Relaxed structures from a DFT study of Na on W's site in free-standing monolayer 2H-WS2

They can include metastable forms and reference structures, such as a clean host or a free molecule. Learned potentials proposed many of the starting structures, and made any amorphous part.

A slab (NaS72W35, charge +2, net moment 1 μB), relaxed in r2SCAN+rVV10:
108
Lattice="19.0199 0 0 -9.5099 16.4717 0 0 0 19" pbc="T T F"
S 6.336 1.83 7.932
S 9.51 1.832 7.939
S 12.681 1.83 7.943
S -0.005 2.039 7.9
S 4.755 4.568 7.927
S 7.925 4.573 7.934
S 11.093 4.572 7.94
S 14.259 4.566 7.938
S -1.607 4.659 7.924
S 1.598 4.659 7.918
S -3.181 7.338 7.933
S 3.174 7.34 7.927
S 6.344 7.318 7.931
S 9.508 7.319 7.938
S 12.672 7.316 7.937
S -0.004 7.354 7.925
S -4.745 10.05 7.936
S -1.583 10.069 7.934
S 1.578 10.07 7.933
S 4.74 10.053 7.935
S 7.928 10.068 7.939
S 11.086 10.066 7.94
S -6.276 12.751 7.931
S -3.143 12.793 7.935
S -0.001 12.806 7.938
S 3.139 12.795 7.939
S 6.271 12.754 7.936
S -7.743 15.444 7.906
S 7.735 15.447 7.913
S -4.674 15.524 7.928
S -1.565 15.55 7.937
S 4.668 15.526 7.938
S 1.565 15.55 7.943
S 3.127 1.802 7.959
S 15.884 1.802 7.969
S 9.505 12.857 7.972
W 6.373 0 9.498
W 9.507 0.003 9.504
W 12.642 0 9.509
W 4.742 2.737 9.491
W 7.922 2.744 9.496
W 11.093 2.744 9.503
W 14.272 2.737 9.504
W -1.564 2.86 9.496
W 1.559 2.86 9.491
W -0.002 5.542 9.491
W 3.187 5.518 9.489
W 6.337 5.488 9.491
W 9.507 5.489 9.497
W 12.677 5.488 9.5
W 15.828 5.518 9.498
W -1.59 8.249 9.497
W 1.584 8.249 9.494
W 4.757 8.231 9.494
W 7.923 8.234 9.497
W 11.092 8.234 9.5
W 14.258 8.231 9.5
W 6.321 10.947 9.503
W 12.694 10.947 9.503
W -3.161 10.97 9.502
W -0.003 10.979 9.502
W 3.155 10.97 9.503
W 9.507 10.991 9.503
W -7.814 13.686 9.502
W -4.711 13.698 9.502
W -1.574 13.718 9.504
W 1.568 13.718 9.508
W 4.705 13.698 9.51
W 7.809 13.687 9.509
W -6.252 16.39 9.498
W 6.248 16.391 9.507
Na 9.507 16.469 9.494
S 3.128 1.808 11.026
S 15.89 1.808 11.036
S 9.509 12.855 11.039
S 6.332 1.835 11.057
S 9.505 1.837 11.064
S 12.68 1.835 11.068
S 0 2.04 11.086
S 4.754 4.568 11.052
S 7.92 4.575 11.054
S 11.09 4.576 11.06
S 14.261 4.57 11.063
S -1.602 4.66 11.066
S 1.601 4.659 11.061
S -3.178 7.337 11.063
S -0.001 7.35 11.062
S 3.174 7.335 11.057
S 6.341 7.314 11.056
S 9.506 7.317 11.057
S 12.672 7.316 11.063
S -4.744 10.047 11.067
S 4.739 10.045 11.065
S -1.583 10.064 11.066
S 1.577 10.063 11.066
S 7.928 10.062 11.064
S 11.086 10.063 11.064
S 6.271 12.749 11.079
S -6.276 12.753 11.074
S -3.144 12.792 11.071
S -0.004 12.802 11.071
S 3.138 12.79 11.075
S -7.743 15.452 11.092
S -4.674 15.528 11.071
S 4.67 15.527 11.081
S 7.743 15.45 11.1
S -1.57 15.552 11.068
S 1.561 15.551 11.073

A slab (NaS72W35, charge +1), relaxed in r2SCAN+rVV10:
108
Lattice="19.0199 0 0 -9.5099 16.4717 0 0 0 19" pbc="T T F"
S 6.337 1.833 7.935
S 9.508 1.834 7.934
S 12.677 1.833 7.938
S -0.004 2.041 7.907
S 4.757 4.57 7.934
S 7.924 4.574 7.936
S 11.09 4.574 7.937
S 14.257 4.569 7.937
S -1.607 4.663 7.928
S 1.6 4.662 7.927
S -3.18 7.339 7.933
S 3.174 7.34 7.932
S 6.342 7.316 7.933
S 9.507 7.317 7.937
S 12.671 7.315 7.934
S -0.003 7.355 7.929
S -4.744 10.047 7.933
S 4.738 10.048 7.933
S -1.583 10.067 7.931
S 1.577 10.068 7.931
S 7.927 10.062 7.937
S 11.086 10.062 7.937
S -6.274 12.748 7.929
S 6.268 12.749 7.931
S -3.142 12.791 7.93
S -0.003 12.803 7.932
S 3.136 12.792 7.932
S -7.743 15.445 7.907
S 7.736 15.447 7.91
S -4.671 15.525 7.928
S -1.566 15.55 7.933
S 1.561 15.55 7.935
S 4.665 15.525 7.931
S 3.129 1.805 7.966
S 15.883 1.806 7.968
S 9.506 12.853 7.968
W 6.375 0 9.5
W 9.507 0.003 9.501
W 12.639 0 9.503
W 4.744 2.738 9.499
W 7.923 2.744 9.5
W 11.09 2.744 9.501
W 14.27 2.738 9.501
W -1.566 2.863 9.499
W 1.559 2.863 9.499
W -0.003 5.545 9.499
W 3.188 5.52 9.498
W 6.338 5.489 9.499
W 9.507 5.488 9.5
W 12.675 5.489 9.501
W 15.826 5.52 9.5
W 4.756 8.231 9.5
W 7.922 8.232 9.5
W 11.091 8.232 9.501
W 14.257 8.231 9.501
W -1.59 8.25 9.5
W 1.583 8.25 9.5
W 6.32 10.945 9.502
W 12.694 10.944 9.501
W -3.159 10.969 9.501
W -0.003 10.979 9.501
W 3.153 10.969 9.502
W 9.507 10.988 9.501
W -7.812 13.683 9.5
W -4.709 13.696 9.5
W -1.573 13.717 9.501
W 1.566 13.717 9.502
W 4.702 13.696 9.503
W 7.806 13.684 9.503
W -6.25 16.389 9.5
W 6.244 16.39 9.501
Na 9.507 16.469 9.496
S 3.129 1.807 11.032
S 15.885 1.807 11.034
S 9.508 12.853 11.034
S 6.336 1.834 11.063
S 9.506 1.835 11.067
S 12.677 1.834 11.066
S -0.002 2.039 11.09
S 4.756 4.57 11.063
S 7.923 4.574 11.063
S 11.09 4.575 11.064
S 14.257 4.57 11.065
S -1.606 4.662 11.071
S 1.6 4.662 11.07
S -3.18 7.339 11.068
S 3.174 7.338 11.067
S 6.342 7.315 11.066
S 9.507 7.316 11.064
S 12.671 7.315 11.067
S -0.003 7.354 11.07
S -4.744 10.047 11.068
S 4.737 10.046 11.069
S -1.583 10.066 11.07
S 1.576 10.066 11.07
S 7.927 10.061 11.065
S 11.086 10.061 11.065
S -6.275 12.749 11.072
S 6.269 12.748 11.074
S -3.142 12.791 11.071
S -0.004 12.802 11.071
S 3.136 12.79 11.073
S -7.743 15.449 11.091
S 7.74 15.449 11.093
S -4.671 15.526 11.071
S 4.666 15.526 11.074
S -1.567 15.55 11.068
S 1.56 15.55 11.07

A slab (NaS72W35, net moment 1 μB), relaxed in r2SCAN+rVV10:
108
Lattice="19.0199 0 0 -9.5099 16.4717 0 0 0 19" pbc="T T F"
S 6.349 1.836 7.937
S 9.514 1.836 7.936
S 12.686 1.836 7.939
S -0.001 2.023 7.911
S 1.606 4.647 7.934
S 4.765 4.58 7.936
S 7.932 4.579 7.937
S 11.098 4.577 7.938
S 14.267 4.572 7.936
S -1.598 4.661 7.928
S -3.173 7.341 7.933
S 3.177 7.339 7.931
S 6.348 7.321 7.936
S 9.514 7.322 7.938
S 12.679 7.32 7.937
S 0.003 7.354 7.929
S 4.739 10.047 7.933
S -4.738 10.053 7.934
S -1.578 10.069 7.931
S 1.579 10.067 7.931
S 7.934 10.069 7.939
S 11.093 10.07 7.937
S 6.265 12.747 7.929
S -6.271 12.755 7.93
S -3.139 12.796 7.93
S -0.002 12.805 7.932
S 3.134 12.79 7.93
S 7.721 15.438 7.902
S -7.756 15.456 7.912
S -4.681 15.537 7.935
S 4.662 15.523 7.929
S -1.565 15.552 7.932
S 1.562 15.551 7.933
S 3.163 1.824 7.955
S 15.892 1.798 7.971
S 9.504 12.866 7.974
W 6.381 0 9.5
W 9.509 0.003 9.501
W 12.639 -0.002 9.501
W 4.761 2.748 9.5
W 7.932 2.75 9.501
W 11.099 2.747 9.501
W 14.281 2.742 9.5
W 1.59 2.831 9.498
W -1.539 2.857 9.499
W -3.185 5.523 9.499
W 0.002 5.545 9.499
W 3.191 5.524 9.499
W 6.348 5.494 9.5
W 9.515 5.493 9.501
W 12.684 5.491 9.5
W -4.753 8.236 9.5
W 1.588 8.25 9.5
W 4.757 8.233 9.5
W 7.929 8.238 9.501
W 11.097 8.239 9.501
W -1.582 8.252 9.499
W 6.319 10.946 9.501
W -6.319 10.951 9.501
W -3.154 10.974 9.5
W 0 10.981 9.5
W 3.154 10.969 9.5
W 9.515 10.996 9.501
W -7.801 13.71 9.5
W -4.706 13.699 9.5
W -1.571 13.721 9.501
W 1.567 13.718 9.501
W 4.7 13.694 9.501
W 7.798 13.683 9.502
W -6.261 16.432 9.5
W 6.24 16.387 9.499
Na 9.497 16.461 9.497
S 3.162 1.825 11.044
S 15.893 1.798 11.027
S 9.504 12.866 11.029
S 6.349 1.836 11.064
S 9.514 1.836 11.065
S 12.687 1.836 11.062
S -0.002 2.021 11.084
S 1.605 4.647 11.063
S 4.764 4.58 11.063
S 7.932 4.579 11.064
S 11.099 4.577 11.063
S 14.268 4.572 11.064
S -1.598 4.661 11.069
S -3.172 7.341 11.066
S 3.176 7.338 11.068
S 6.348 7.321 11.065
S 9.514 7.322 11.063
S 12.679 7.32 11.064
S 0.003 7.353 11.07
S 4.739 10.047 11.068
S -4.738 10.052 11.067
S -1.578 10.069 11.069
S 1.579 10.066 11.069
S 7.934 10.069 11.063
S 11.093 10.069 11.065
S 6.264 12.746 11.073
S -6.271 12.756 11.071
S -3.139 12.796 11.071
S -0.002 12.805 11.069
S 3.134 12.79 11.071
S 7.723 15.438 11.098
S -7.756 15.457 11.087
S -4.682 15.537 11.065
S 4.664 15.524 11.072
S -1.565 15.552 11.069
S 1.562 15.551 11.068

A slab (NaS72W35, net moment 3 μB), relaxed in r2SCAN+rVV10:
108
Lattice="19.0199 0 0 -9.5099 16.4717 0 0 0 19" pbc="T T F"
S 6.339 1.831 7.941
S 9.512 1.831 7.94
S 12.686 1.83 7.941
S 0.007 2.041 7.911
S 4.756 4.574 7.94
S 7.927 4.574 7.942
S 11.097 4.573 7.942
S 14.267 4.569 7.941
S -1.599 4.659 7.933
S 1.602 4.661 7.932
S -3.174 7.341 7.936
S 3.174 7.343 7.935
S 6.343 7.317 7.941
S 9.511 7.317 7.942
S 12.679 7.317 7.941
S -0.001 7.358 7.933
S -4.743 10.054 7.937
S -1.582 10.071 7.935
S 1.578 10.071 7.935
S 4.738 10.051 7.936
S 7.926 10.062 7.941
S 11.093 10.062 7.942
S -6.283 12.762 7.933
S -3.144 12.795 7.934
S -0.003 12.806 7.935
S 3.138 12.794 7.933
S 6.276 12.753 7.932
S 7.747 15.443 7.911
S -7.762 15.457 7.921
S -4.687 15.528 7.932
S 1.566 15.549 7.936
S 4.678 15.525 7.932
S -1.569 15.551 7.937
S 3.141 1.815 7.967
S 15.893 1.805 7.97
S 9.509 12.839 7.967
W 9.51 -0.001 9.502
Na 18.999 0.014 9.497
W 4.751 2.742 9.501
W 7.926 2.745 9.502
W 11.098 2.742 9.502
W 14.279 2.736 9.501
W -1.556 2.852 9.5
W 1.571 2.854 9.501
W -3.185 5.524 9.502
W 0.002 5.55 9.501
W 3.186 5.528 9.501
W 6.339 5.487 9.501
W 9.513 5.487 9.502
W 12.683 5.487 9.502
W -4.755 8.235 9.502
W 4.756 8.235 9.502
W 7.926 8.235 9.502
W 11.094 8.232 9.502
W -1.587 8.255 9.502
W 1.584 8.253 9.502
W 6.316 10.947 9.502
W -6.322 10.954 9.503
W -3.16 10.973 9.503
W -0.001 10.982 9.502
W 3.155 10.973 9.502
W 9.51 10.983 9.502
W -7.835 13.683 9.502
W -4.711 13.699 9.502
W -1.573 13.721 9.502
W 1.568 13.718 9.502
W 4.707 13.695 9.502
W 7.826 13.68 9.502
W -6.262 16.412 9.502
W 6.262 16.393 9.5
W -3.14 16.467 9.502
W 3.135 16.467 9.502
S 3.141 1.815 11.036
S 15.893 1.804 11.031
S 9.508 12.838 11.038
S 6.339 1.832 11.062
S 9.512 1.832 11.063
S 12.687 1.83 11.062
S 0.007 2.039 11.088
S 4.756 4.573 11.062
S 7.927 4.574 11.061
S 11.097 4.572 11.062
S 14.267 4.568 11.062
S -1.598 4.657 11.069
S 1.602 4.66 11.069
S -3.174 7.34 11.068
S 3.174 7.342 11.067
S 6.343 7.317 11.062
S 9.51 7.316 11.062
S 12.679 7.316 11.063
S -0.001 7.357 11.07
S -4.743 10.053 11.068
S -1.582 10.071 11.07
S 1.578 10.07 11.069
S 4.738 10.051 11.068
S 7.926 10.062 11.063
S 11.092 10.062 11.063
S -6.283 12.762 11.073
S -3.143 12.795 11.071
S -0.003 12.806 11.069
S 3.139 12.794 11.071
S 6.276 12.753 11.071
S 7.751 15.443 11.089
S -7.763 15.46 11.08
S -4.686 15.529 11.072
S 1.566 15.55 11.068
S 4.679 15.526 11.071
S -1.569 15.552 11.068

A slab (NaS72W35, charge +1), relaxed in HSE06:
108
Lattice="18.9535 0 0 -9.4768 16.4142 0 0 0 19" pbc="T T F"
S 6.317 1.829 7.941
S 9.477 1.83 7.94
S 12.636 1.829 7.943
S -0.001 2.053 7.911
S 4.743 4.556 7.94
S 7.899 4.56 7.942
S 11.054 4.56 7.943
S 14.21 4.556 7.942
S -1.598 4.656 7.932
S 1.597 4.655 7.931
S -3.167 7.317 7.938
S 0 7.335 7.934
S 3.166 7.317 7.937
S 6.323 7.292 7.939
S 9.477 7.293 7.942
S 12.63 7.292 7.94
S -4.723 10.013 7.938
S -1.573 10.034 7.936
S 1.574 10.035 7.936
S 4.724 10.014 7.938
S 7.903 10.029 7.942
S 11.051 10.028 7.942
S -6.244 12.702 7.933
S -3.124 12.747 7.935
S 3.125 12.747 7.935
S 6.244 12.704 7.933
S 0.001 12.76 7.936
S -7.698 15.386 7.911
S 7.7 15.389 7.913
S -4.646 15.469 7.932
S -1.556 15.498 7.938
S 1.558 15.498 7.939
S 4.646 15.47 7.933
S 3.118 1.799 7.975
S 15.834 1.801 7.975
S 9.477 12.813 7.976
Na 0.001 0 9.497
W 6.357 0.001 9.501
W 9.477 0.005 9.502
W 12.597 0.001 9.503
W 4.731 2.731 9.5
W 7.898 2.737 9.501
W 11.055 2.737 9.502
W 14.222 2.732 9.502
W -1.557 2.868 9.501
W 1.556 2.868 9.5
W -3.179 5.505 9.502
W 0 5.533 9.501
W 3.179 5.504 9.5
W 6.319 5.472 9.5
W 9.476 5.471 9.501
W 12.633 5.472 9.502
W -1.581 8.225 9.501
W 1.582 8.225 9.501
W 4.743 8.205 9.501
W 7.898 8.205 9.501
W 11.055 8.205 9.502
W 14.211 8.204 9.502
W -6.299 10.908 9.502
W -3.144 10.932 9.502
W 0.001 10.943 9.502
W 3.145 10.932 9.502
W 6.3 10.909 9.502
W 9.477 10.95 9.502
W -7.771 13.632 9.5
W -4.685 13.648 9.501
W 4.685 13.648 9.502
W 7.771 13.632 9.502
W -1.562 13.671 9.502
W 1.563 13.671 9.502
W -6.214 16.326 9.501
W 6.215 16.329 9.501
S 3.118 1.8 11.026
S 15.835 1.801 11.027
S 9.477 12.813 11.027
S 6.317 1.83 11.06
S 9.476 1.83 11.063
S 12.636 1.83 11.062
S 0 2.051 11.088
S 4.743 4.556 11.06
S 7.898 4.56 11.06
S 11.054 4.561 11.061
S 14.21 4.556 11.062
S -1.597 4.655 11.07
S 1.597 4.655 11.069
S -3.166 7.317 11.065
S 0.001 7.334 11.068
S 3.167 7.316 11.064
S 6.323 7.292 11.062
S 9.476 7.293 11.06
S 12.63 7.292 11.063
S -4.723 10.013 11.065
S -1.573 10.034 11.067
S 1.574 10.034 11.067
S 4.724 10.013 11.064
S 7.903 10.028 11.061
S 11.051 10.028 11.061
S -6.244 12.703 11.07
S -3.125 12.747 11.068
S 3.125 12.747 11.069
S 6.244 12.703 11.071
S 0 12.76 11.067
S -7.7 15.388 11.089
S 7.703 15.389 11.088
S -4.646 15.47 11.07
S -1.557 15.498 11.065
S 1.557 15.498 11.065
S 4.648 15.47 11.071

A slab (NaS72W35, net moment 1 μB), relaxed in HSE06:
108
Lattice="18.9535 0 0 -9.4768 16.4142 0 0 0 19" pbc="T T F"
S 6.326 1.829 7.947
S 9.479 1.829 7.946
S 12.64 1.829 7.948
S -0.005 2.03 7.917
S -1.594 4.65 7.936
S 1.599 4.634 7.942
S 4.747 4.564 7.946
S 7.903 4.563 7.947
S 11.057 4.561 7.948
S 14.215 4.556 7.945
S -3.164 7.316 7.942
S 0.001 7.329 7.938
S 3.164 7.312 7.941
S 6.324 7.294 7.946
S 9.479 7.295 7.948
S 12.633 7.293 7.946
S -4.723 10.016 7.943
S -1.575 10.033 7.94
S 1.571 10.031 7.94
S 4.72 10.01 7.941
S 7.905 10.032 7.947
S 11.053 10.033 7.945
S -6.246 12.708 7.936
S 3.118 12.743 7.937
S 6.235 12.698 7.934
S -3.128 12.75 7.938
S -0.005 12.759 7.94
S -7.719 15.393 7.916
S 7.679 15.377 7.908
S -4.664 15.481 7.943
S -1.562 15.498 7.942
S 1.552 15.496 7.942
S 4.638 15.465 7.934
S 3.151 1.818 7.965
S 15.837 1.789 7.98
S 9.469 12.822 7.982
W 6.357 -0.001 9.505
W 9.473 0.002 9.506
W 4.744 2.739 9.505
W 7.903 2.74 9.506
W 11.058 2.737 9.506
W 14.229 2.732 9.504
W 1.587 2.827 9.502
W -1.532 2.855 9.502
W -3.177 5.504 9.504
W 0 5.528 9.503
W 3.178 5.505 9.504
W 6.324 5.474 9.506
W 9.48 5.473 9.506
W 12.638 5.47 9.505
W -4.739 8.207 9.505
W -1.579 8.223 9.504
W 1.58 8.221 9.504
W 4.739 8.203 9.505
W 7.9 8.209 9.505
W 11.056 8.209 9.505
W -6.298 10.911 9.504
W -3.145 10.935 9.505
W -0.002 10.941 9.505
W 3.141 10.929 9.504
W 6.293 10.907 9.504
W 9.48 10.957 9.504
W -4.689 13.649 9.504
W 4.677 13.643 9.503
W 7.761 13.629 9.502
W -7.768 13.659 9.502
W -1.567 13.672 9.505
W 1.558 13.669 9.505
W 6.207 16.323 9.501
W -6.234 16.375 9.503
W 3.116 16.411 9.504
Na 9.466 16.407 9.496
S 3.149 1.817 11.041
S 15.838 1.788 11.023
S 9.468 12.824 11.023
S 6.325 1.829 11.064
S 9.48 1.829 11.066
S 12.642 1.828 11.062
S -0.005 2.026 11.084
S -1.594 4.648 11.07
S 1.598 4.632 11.065
S 4.746 4.563 11.064
S 7.903 4.563 11.065
S 11.058 4.561 11.064
S 14.216 4.555 11.064
S -3.163 7.315 11.067
S 0.001 7.328 11.07
S 3.163 7.312 11.068
S 6.324 7.295 11.065
S 9.479 7.296 11.064
S 12.633 7.294 11.064
S -4.723 10.016 11.067
S -1.575 10.033 11.069
S 1.571 10.031 11.069
S 4.72 10.011 11.067
S 7.904 10.034 11.061
S 11.052 10.034 11.064
S -6.248 12.709 11.071
S 3.119 12.743 11.07
S 6.236 12.7 11.071
S -3.129 12.751 11.071
S -0.004 12.759 11.069
S -7.722 15.395 11.086
S 7.683 15.378 11.092
S -4.666 15.481 11.065
S -1.562 15.497 11.069
S 1.553 15.496 11.068
S 4.641 15.465 11.071

A slab (NaS72W35, charge -1, net moment 2 μB), relaxed in r2SCAN+rVV10:
108
Lattice="19.0199 0 0 -9.5099 16.4717 0 0 0 19" pbc="T T F"
S 6.341 1.833 7.937
S 9.513 1.834 7.937
S 12.684 1.833 7.939
S 0.001 2.037 7.911
S 4.758 4.573 7.937
S 7.928 4.576 7.937
S 11.097 4.576 7.938
S 14.266 4.572 7.938
S -1.599 4.66 7.932
S 1.602 4.659 7.931
S -3.173 7.342 7.932
S 3.176 7.343 7.932
S 6.345 7.32 7.936
S 9.512 7.321 7.938
S 12.679 7.319 7.937
S 0.002 7.358 7.929
S -4.737 10.052 7.932
S -1.577 10.07 7.931
S 1.581 10.07 7.931
S 4.741 10.053 7.933
S 7.93 10.067 7.938
S 11.094 10.067 7.938
S -6.274 12.756 7.931
S -3.137 12.794 7.929
S 0.002 12.805 7.932
S 3.141 12.794 7.931
S 6.277 12.757 7.933
S -7.744 15.453 7.91
S -4.673 15.529 7.931
S 4.676 15.529 7.933
S 7.747 15.454 7.913
S -1.562 15.551 7.932
S 1.567 15.551 7.934
S 3.138 1.811 7.966
S 15.887 1.81 7.969
S 9.511 12.851 7.968
Na 0.002 0 9.499
W 9.512 0 9.5
W 4.749 2.741 9.499
W 7.927 2.746 9.499
W 11.098 2.746 9.5
W 14.276 2.741 9.501
W -1.56 2.853 9.5
W 1.566 2.852 9.499
W -3.184 5.527 9.5
W 3.188 5.527 9.499
W 6.342 5.49 9.499
W 9.512 5.491 9.5
W 12.682 5.49 9.5
W 0.002 5.551 9.499
W -4.753 8.237 9.5
W 4.756 8.237 9.499
W 7.928 8.237 9.5
W 11.096 8.236 9.5
W -1.583 8.254 9.5
W 1.587 8.254 9.5
W -6.315 10.95 9.5
W 6.319 10.949 9.501
W -3.153 10.973 9.5
W 0.002 10.982 9.5
W 3.157 10.973 9.501
W 9.512 10.991 9.5
W -7.82 13.693 9.5
W -4.702 13.697 9.499
W -1.568 13.719 9.5
W 1.572 13.719 9.501
W 4.705 13.697 9.502
W 7.824 13.692 9.502
W -6.257 16.4 9.499
W 6.261 16.399 9.501
W -3.129 16.468 9.499
W 3.132 16.468 9.502
S 3.139 1.811 11.032
S 15.887 1.811 11.033
S 9.512 12.851 11.033
S 6.34 1.833 11.061
S 9.512 1.835 11.063
S 12.684 1.834 11.063
S 0.003 2.037 11.088
S 4.758 4.573 11.061
S 7.927 4.576 11.061
S 11.096 4.577 11.062
S 14.266 4.573 11.063
S -1.599 4.66 11.069
S 1.603 4.659 11.067
S -3.173 7.343 11.067
S 3.176 7.342 11.067
S 6.345 7.319 11.062
S 9.512 7.32 11.061
S 12.679 7.319 11.063
S 0.002 7.358 11.07
S -4.737 10.052 11.067
S -1.577 10.07 11.068
S 1.581 10.07 11.069
S 4.741 10.052 11.068
S 7.93 10.067 11.062
S 11.094 10.067 11.062
S -6.274 12.757 11.068
S -3.137 12.794 11.07
S 0.001 12.805 11.069
S 3.14 12.793 11.071
S 6.278 12.756 11.07
S -7.744 15.454 11.088
S -4.673 15.529 11.067
S 4.676 15.529 11.07
S 7.749 15.454 11.09
S -1.563 15.551 11.067
S 1.566 15.551 11.068

A slab (NaS72W35, charge -1), relaxed in r2SCAN+rVV10:
108
Lattice="19.0199 0 0 -9.5099 16.4717 0 0 0 19" pbc="T T F"
S 6.346 1.829 7.935
S 9.514 1.829 7.936
S 12.694 1.827 7.938
S -0.011 2.055 7.904
S 1.602 4.647 7.937
S 4.761 4.573 7.938
S 7.93 4.572 7.936
S 11.1 4.569 7.938
S 14.272 4.56 7.938
S -1.599 4.682 7.921
S -3.177 7.346 7.933
S 3.175 7.339 7.93
S 6.344 7.315 7.935
S 9.512 7.314 7.936
S 12.68 7.313 7.936
S 0.001 7.361 7.928
S 4.739 10.049 7.93
S -4.746 10.057 7.931
S -1.585 10.073 7.93
S 1.576 10.068 7.93
S 7.928 10.058 7.938
S 11.096 10.057 7.935
S -6.3 12.768 7.936
S -3.154 12.799 7.929
S -0.009 12.803 7.93
S 3.133 12.785 7.928
S 6.284 12.756 7.938
S 7.721 15.449 7.904
S -7.803 15.483 7.931
S -4.7 15.539 7.936
S -1.575 15.548 7.931
S 1.556 15.545 7.933
S 4.653 15.511 7.922
S 3.154 1.829 7.953
S 15.924 1.784 7.987
S 9.501 12.822 7.953
Na 18.977 0.021 9.502
W 4.758 2.738 9.499
W 7.929 2.743 9.498
W 11.103 2.739 9.499
W 14.289 2.728 9.499
W 1.608 2.829 9.499
W -1.518 2.892 9.499
W -3.185 5.528 9.499
W 3.186 5.525 9.498
W 6.345 5.488 9.498
W 9.514 5.485 9.498
W 12.687 5.482 9.499
W -0.003 5.555 9.499
W -4.758 8.24 9.498
W 4.755 8.233 9.498
W 7.927 8.228 9.498
W 11.096 8.229 9.498
W -1.587 8.257 9.498
W 1.587 8.253 9.498
W 6.315 10.945 9.499
W -6.324 10.952 9.499
W -3.163 10.977 9.499
W -0.005 10.981 9.498
W 3.154 10.967 9.498
W 9.515 10.978 9.499
W -7.866 13.707 9.499
W -4.72 13.703 9.499
W -1.581 13.718 9.499
W 1.563 13.712 9.499
W 4.694 13.692 9.499
W 7.861 13.66 9.5
W 6.243 16.336 9.499
W -6.296 16.426 9.499
W -3.139 16.467 9.499
W -0.007 16.467 9.499
W 3.127 16.462 9.499
S 3.155 1.829 11.045
S 15.923 1.785 11.011
S 9.501 12.821 11.045
S 6.346 1.829 11.062
S 9.514 1.829 11.061
S 12.694 1.827 11.06
S -0.012 2.056 11.096
S 1.602 4.648 11.06
S 4.761 4.573 11.059
S 7.93 4.573 11.061
S 11.1 4.569 11.059
S 14.272 4.56 11.06
S -1.599 4.682 11.076
S -3.177 7.347 11.065
S 3.175 7.339 11.067
S 6.344 7.315 11.061
S 9.512 7.313 11.061
S 12.68 7.313 11.061
S 0.001 7.361 11.069
S 4.739 10.048 11.067
S -4.745 10.057 11.066
S -1.585 10.073 11.067
S 1.576 10.068 11.067
S 7.927 10.057 11.059
S 11.096 10.057 11.063
S -6.3 12.767 11.062
S -3.154 12.799 11.069
S -0.009 12.803 11.067
S 3.133 12.785 11.069
S 6.283 12.756 11.06
S 7.72 15.448 11.096
S -7.801 15.482 11.069
S -4.7 15.539 11.062
S -1.575 15.548 11.066
S 1.556 15.545 11.065
S 4.653 15.511 11.076

A slab (NaS72W35, charge -1, net moment 2 μB), relaxed in HSE06:
108
Lattice="18.9535 0 0 -9.4768 16.4142 0 0 0 19" pbc="T T F"
S 6.317 1.826 7.944
S 9.477 1.827 7.943
S 12.637 1.826 7.945
S 0 2.043 7.917
S -1.596 4.648 7.937
S 1.595 4.648 7.936
S 4.74 4.557 7.943
S 7.899 4.56 7.944
S 11.056 4.56 7.944
S 14.214 4.557 7.945
S -3.163 7.317 7.939
S 0 7.334 7.935
S 3.164 7.317 7.938
S 6.321 7.293 7.943
S 9.477 7.294 7.944
S 12.633 7.293 7.943
S -4.721 10.015 7.938
S -1.573 10.034 7.937
S 1.573 10.035 7.937
S 4.722 10.016 7.938
S 7.9 10.03 7.943
S 11.054 10.03 7.944
S -6.25 12.708 7.936
S -3.125 12.747 7.935
S 3.126 12.747 7.935
S 6.249 12.709 7.936
S 0 12.759 7.937
S -7.707 15.392 7.915
S 7.707 15.393 7.917
S -4.654 15.472 7.936
S -1.558 15.495 7.938
S 1.558 15.495 7.939
S 4.654 15.472 7.937
S 3.125 1.804 7.974
S 15.83 1.804 7.976
S 9.477 12.806 7.974
Na 0 0 9.5
W 9.477 -0.001 9.502
W 4.732 2.732 9.501
W 7.898 2.737 9.501
W 11.057 2.737 9.502
W 14.223 2.731 9.502
W -1.558 2.85 9.501
W 1.559 2.85 9.501
W -3.176 5.509 9.502
W 0 5.535 9.501
W 3.176 5.509 9.501
W 6.319 5.471 9.501
W 9.477 5.471 9.501
W 12.635 5.471 9.502
W -4.738 8.207 9.502
W -1.58 8.225 9.502
W 1.58 8.225 9.501
W 4.738 8.207 9.501
W 7.898 8.207 9.501
W 11.056 8.206 9.501
W -6.293 10.909 9.501
W -3.143 10.933 9.501
W 0 10.943 9.501
W 3.143 10.933 9.501
W 6.294 10.909 9.501
W 9.477 10.95 9.501
W -7.788 13.639 9.5
W -4.683 13.647 9.501
W 4.683 13.647 9.501
W 7.789 13.639 9.501
W -1.563 13.67 9.501
W 1.564 13.67 9.502
W -6.23 16.339 9.5
W 6.23 16.339 9.501
W -3.118 16.41 9.501
W 3.118 16.41 9.502
S 3.125 1.803 11.026
S 15.83 1.803 11.028
S 9.477 12.806 11.027
S 6.317 1.826 11.058
S 9.477 1.827 11.06
S 12.637 1.826 11.059
S 0 2.043 11.085
S -1.595 4.648 11.066
S 1.596 4.647 11.066
S 4.74 4.557 11.058
S 7.898 4.56 11.059
S 11.055 4.56 11.059
S 14.214 4.557 11.059
S -3.163 7.317 11.065
S 0 7.334 11.068
S 3.164 7.317 11.064
S 6.321 7.293 11.059
S 9.477 7.294 11.059
S 12.633 7.293 11.06
S -4.722 10.016 11.064
S -1.573 10.035 11.066
S 1.573 10.034 11.066
S 4.722 10.016 11.064
S 7.9 10.031 11.058
S 11.054 10.031 11.058
S -6.25 12.709 11.065
S -3.126 12.747 11.067
S 3.126 12.747 11.068
S 6.25 12.708 11.065
S 0 12.759 11.066
S -7.708 15.393 11.085
S 7.708 15.393 11.085
S -4.655 15.472 11.065
S -1.558 15.495 11.064
S 1.558 15.495 11.065
S 4.654 15.472 11.066
